Relaxed surfaces of W (Im-3m)

Miller indices refer to the conventional cell with roughly a = 3.2 Å. A slab's termination, or an adsorbate's site, needn't be the most stable one. Unless it was free, the lattice is the bulk crystal's, which may come from another functional.

A (110) slab with H added as an adsorbate (HW24), relaxed in RPBE with the first 12 atoms held:
25
Lattice="3.6913 5.2203 0 -6.4598 2.6102 0 0 0 21.5214" pbc="T T F"
W 0 0 6.193
W -3.691 2.61 6.193
W -0.923 2.61 6.193
W 1.846 2.61 6.193
W -1.846 5.22 6.193
W 0.923 5.22 6.193
W -1.846 1.305 8.375
W 0.923 1.305 8.375
W -2.768 3.915 8.375
W 0 3.915 8.375
W 2.768 3.915 8.375
W -0.923 6.525 8.375
W -3.699 2.613 10.642
W -1.838 5.217 10.642
W 0.921 5.229 10.643
W -2.766 7.822 10.643
W -0.916 2.612 10.652
W 1.839 2.609 10.652
W -1.881 1.29 12.812
W -2.768 3.915 12.816
W -3.656 6.541 12.812
W -0.923 6.525 12.828
W 0.94 1.334 12.874
W -0.017 3.886 12.874
H 0.461 2.61 14.203

A (110) slab with H added as an adsorbate (HW24), relaxed in RPBE with the first 12 atoms held:
25
Lattice="3.6913 5.2203 0 -6.4598 2.6102 0 0 0 21.5214" pbc="T T F"
W 0 0 6.193
W -3.691 2.61 6.193
W -0.923 2.61 6.193
W 1.846 2.61 6.193
W -1.846 5.22 6.193
W 0.923 5.22 6.193
W -1.846 1.305 8.375
W 0.923 1.305 8.375
W -2.768 3.915 8.375
W 0 3.915 8.375
W 2.768 3.915 8.375
W -0.923 6.525 8.375
W -3.689 2.61 10.645
W -0.922 2.609 10.648
W -4.609 5.218 10.644
W -1.846 5.22 10.643
W 0.924 5.22 10.647
W -2.768 7.829 10.648
W -1.851 1.308 12.84
W -5.512 3.917 12.847
W -2.762 3.908 12.829
W -0.002 3.917 12.829
W -3.691 6.508 12.848
W -0.9 6.514 12.823
H -0.548 0.385 13.926

A (110) slab with H added as an adsorbate (HW24), relaxed in RPBE with the first 12 atoms held:
25
Lattice="3.6913 5.2203 0 -6.4598 2.6102 0 0 0 21.5214" pbc="T T F"
W 0 0 6.193
W -3.691 2.61 6.193
W -0.923 2.61 6.193
W 1.846 2.61 6.193
W -1.846 5.22 6.193
W 0.923 5.22 6.193
W -1.846 1.305 8.375
W 0.923 1.305 8.375
W -2.768 3.915 8.375
W 0 3.915 8.375
W 2.768 3.915 8.375
W -0.923 6.525 8.375
W 1.852 2.62 10.625
W -1.842 5.218 10.645
W 0.919 5.223 10.645
W 3.685 5.211 10.625
W -3.702 2.619 10.658
W -0.912 2.601 10.658
W -1.851 1.307 12.833
W -2.763 3.913 12.833
W -0.004 3.917 12.836
W 2.768 3.915 12.789
W -0.919 6.524 12.836
W 0.923 1.305 12.923
H 0.923 1.305 14.689

A (110) slab with OH added as an adsorbate (HOW24), relaxed in RPBE with the first 12 atoms held:
26
Lattice="3.6913 5.2203 0 -6.4598 2.6102 0 0 0 21.5214" pbc="T T F"
W 0 0 6.193
W -3.691 2.61 6.193
W -0.923 2.61 6.193
W 1.846 2.61 6.193
W -1.846 5.22 6.193
W 0.923 5.22 6.193
W -1.846 1.305 8.375
W 0.923 1.305 8.375
W -2.768 3.915 8.375
W 0 3.915 8.375
W 2.768 3.915 8.375
W -0.923 6.525 8.375
W -3.7 2.618 10.636
W -1.832 5.212 10.633
W 0.919 5.228 10.649
W -2.762 7.825 10.642
W -0.903 2.609 10.663
W 1.828 2.612 10.66
W -1.899 1.281 12.792
W -2.769 3.92 12.802
W -0.922 6.524 12.821
W -3.626 6.556 12.777
W -5.502 3.919 12.924
W -0.033 3.899 12.922
O 0.416 2.591 14.585
H 1.201 2.815 15.118

A (110) slab with OH added as an adsorbate (HOW24), relaxed in RPBE with the first 12 atoms held:
26
Lattice="3.6913 5.2203 0 -6.4598 2.6102 0 0 0 21.5214" pbc="T T F"
W 0 0 6.193
W -3.691 2.61 6.193
W -0.923 2.61 6.193
W 1.846 2.61 6.193
W -1.846 5.22 6.193
W 0.923 5.22 6.193
W -1.846 1.305 8.375
W 0.923 1.305 8.375
W -2.768 3.915 8.375
W 0 3.915 8.375
W 2.768 3.915 8.375
W -0.923 6.525 8.375
W -3.692 2.612 10.635
W -4.603 5.212 10.633
W -1.845 5.218 10.638
W 0.938 5.213 10.65
W -0.911 2.601 10.653
W -2.768 7.827 10.666
W -1.88 1.341 12.842
W -2.764 3.912 12.826
W 0.011 3.9 12.812
W -0.845 6.469 12.817
W -5.467 3.906 12.874
W -3.676 6.478 12.87
O -0.588 0.408 14.28
H -0.694 0.49 15.243

A (110) slab with OH added as an adsorbate (HOW24), relaxed in RPBE with the first 12 atoms held:
26
Lattice="3.6913 5.2203 0 -6.4598 2.6102 0 0 0 21.5214" pbc="T T F"
W 0 0 6.193
W -3.691 2.61 6.193
W -0.923 2.61 6.193
W 1.846 2.61 6.193
W -1.846 5.22 6.193
W 0.923 5.22 6.193
W -1.846 1.305 8.375
W 0.923 1.305 8.375
W -2.768 3.915 8.375
W 0 3.915 8.375
W 2.768 3.915 8.375
W -0.923 6.525 8.375
W -6.457 2.609 10.635
W 1.841 2.609 10.643
W -1.846 5.218 10.638
W 0.923 5.224 10.639
W -3.717 2.628 10.656
W -0.898 2.592 10.657
W -1.863 1.304 12.798
W -2.749 3.926 12.799
W 0.01 3.933 12.808
W 2.769 3.918 12.79
W -0.932 6.514 12.808
W 0.927 1.313 13.133
O 0.893 1.286 15.06
H 1.362 1.989 15.541
